Relaxed structures: Fm-3m RbF(100) on R-3m LiCoO2(10-14)

2 cells of RbF(100) on 2 of LiCoO2(10-14), with [010] along [1-210]; the film is strained by +0.9% and +0.3% in the plane and +0.0% along its normal. The learned potential PET-MAD placed the film on the substrate, for up to three pairs of terminations. DFT then relaxed up to 6 Å on each side of the interface, with the rest of the substrate held and the rest of the film rigid, and the same atoms of each slab alone.

The interface (18 Co, 14 F, 18 Li, 36 O and 14 Rb atoms), relaxed in r2SCAN+rVV10:
100
Lattice="5.6061 0 0 0 5.641 0 0 0 50.4" pbc="T T F"
Li 0.001 0.209 7.569
Li 2.804 0.209 7.569
O 1.403 1.705 7.57
O 4.207 1.705 7.57
Co 0.001 2.945 7.674
Co 2.804 2.945 7.674
O 1.403 4.269 7.688
O 4.206 4.269 7.688
O 0 3.083 9.5
O 2.803 3.083 9.5
Li 1.399 1.497 9.577
Li 4.202 1.497 9.577
Co 1.402 4.366 9.607
Co 4.205 4.366 9.607
O 0.001 0.011 9.703
O 2.804 0.011 9.703
O 1.401 4.445 11.534
O 4.205 4.445 11.534
Co 0 0.104 11.611
Co 2.803 0.104 11.611
Li 0 2.925 11.611
Li 2.803 2.925 11.611
O 1.401 1.405 11.687
O 4.205 1.405 11.687
O 0 0.197 13.522
O 2.803 0.197 13.522
Co 1.401 1.497 13.599
Co 4.205 1.497 13.599
Li 1.401 4.318 13.599
Li 4.205 4.318 13.599
O 0 2.798 13.676
O 2.803 2.798 13.676
O 1.401 1.59 15.51
O 4.205 1.59 15.51
Li 0 0.07 15.587
Li 2.803 0.07 15.587
Co 0 2.89 15.587
Co 2.803 2.89 15.587
O 1.401 4.191 15.664
O 4.205 4.191 15.664
O 0 2.983 17.498
O 2.803 2.983 17.498
Li 1.401 1.462 17.575
Li 4.205 1.462 17.575
Co 1.401 4.283 17.575
Co 4.205 4.283 17.575
O 0 5.584 17.652
O 2.803 5.584 17.652
Li 0 2.846 19.533
O 1.401 4.376 19.486
O 4.205 4.376 19.486
Co 0 0.036 19.567
Co 2.803 0.033 19.562
Li 2.803 2.853 19.577
O 1.405 1.335 19.653
O 4.201 1.335 19.654
O 0 0.121 21.453
O 2.803 0.119 21.456
Co 1.4 1.408 21.578
Co 4.206 1.408 21.578
O 0 2.681 21.641
Li 1.379 4.249 21.605
Li 4.227 4.249 21.605
O 2.803 2.706 21.73
Li 2.803 5.484 23.29
O 1.391 1.49 23.497
O 4.215 1.49 23.497
Co 0 2.84 23.454
Co 2.803 2.794 23.636
O 1.395 4.076 23.629
O 4.21 4.076 23.629
Li 5.605 5.575 23.972
F 2.802 2.732 25.679
Rb 2.802 5.573 25.934
F 5.605 0.009 26.089
Rb 5.605 2.799 26.18
Rb 2.799 2.756 28.754
F 2.799 5.575 28.773
Rb 5.602 5.596 28.818
F 5.602 2.777 28.856
F 2.797 2.765 31.587
Rb 5.601 2.765 31.587
Rb 2.797 5.586 31.587
F 5.601 5.586 31.587
Rb 2.797 2.765 34.381
F 5.601 2.765 34.381
F 2.797 5.586 34.381
Rb 5.601 5.586 34.381
F 2.797 2.765 37.175
Rb 5.601 2.765 37.175
Rb 2.797 5.586 37.175
F 5.601 5.586 37.175
Rb 2.807 2.774 39.966
F 5.599 2.768 39.996
Rb 0.004 5.594 39.966
F 2.796 5.588 39.996
F 2.796 2.764 42.714
F 5.599 5.584 42.714
Rb 5.6 2.766 42.766
Rb 2.796 5.586 42.766

The strained slab of Fm-3m RbF(100) alone (14 F and 14 Rb atoms), relaxed in r2SCAN+rVV10:
28
Lattice="5.6061 0 0 0 5.641 0 0 0 30.24" pbc="T T F"
Rb 5.582 2.77 6.734
Rb 2.779 5.591 6.734
F 2.778 2.77 6.787
F 5.581 5.59 6.787
Rb 2.78 2.77 9.539
F 5.581 2.77 9.509
F 2.778 5.591 9.509
Rb 5.582 5.591 9.539
F 2.78 2.769 12.328
Rb 5.583 2.769 12.328
Rb 2.78 5.59 12.328
F 5.583 5.59 12.328
Rb 2.78 2.769 15.122
F 5.583 2.769 15.122
F 2.78 5.59 15.122
Rb 5.583 5.59 15.122
F 2.78 2.769 17.916
Rb 5.583 2.769 17.916
Rb 2.78 5.59 17.916
F 5.583 5.59 17.916
Rb 2.79 2.778 20.707
F 5.582 2.772 20.736
F 2.779 5.592 20.736
Rb 5.593 5.598 20.707
F 2.779 2.768 23.455
Rb 5.582 2.77 23.507
Rb 2.779 5.59 23.507
F 5.582 5.588 23.455
